Relaxed crystal structures

Li2ZnTiO4 (I-4), relaxed in r2SCAN:
{"group": "I-4", "cell": {"a": 4.49, "c": 8.865}, "sites": [["Ti", "2a", 0, 0, 0], ["Li", "2b", 0, 0, 0.5], ["Zn", "2c", 0, 0.5, 0.25], ["Li", "2d", 0, 0.5, 0.75], ["O", "8g", 0.2331, 0.236, 0.1192]]}

Li2MgTiO4 (I-4), relaxed in r2SCAN:
{"group": "I-4", "cell": {"a": 4.49, "c": 8.995}, "sites": [["Ti", "2a", 0, 0, 0], ["Li", "2b", 0, 0, 0.5], ["Mg", "2c", 0, 0.5, 0.25], ["Li", "2d", 0, 0.5, 0.75], ["O", "8g", 0.2298, 0.2358, 0.119]]}

Li2TiO3 (Imm2), relaxed in r2SCAN:
{"group": "Imm2", "cell": {"a": 2.913, "b": 8.905, "c": 4.008}, "sites": [["Ti", "2a", 0, 0, 0.04], ["Li", "4d", 0, 0.328, 0.014], ["O", "2a", 0, 0, 0.4986], ["O", "4d", 0, 0.3515, 0.5078]]}

ZrTiO4 (Cmm2), relaxed in r2SCAN:
{"group": "Cmm2", "cell": {"a": 6.595, "b": 6.779, "c": 3.163}, "sites": [["Ti", "2a", 0, 0, 0.045], ["Zr", "2b", 0, 0.5, 0.4737], ["O", "4d", 0.2947, 0, -0.0298], ["O", "4e", 0, 0.1886, 0.4643]]}
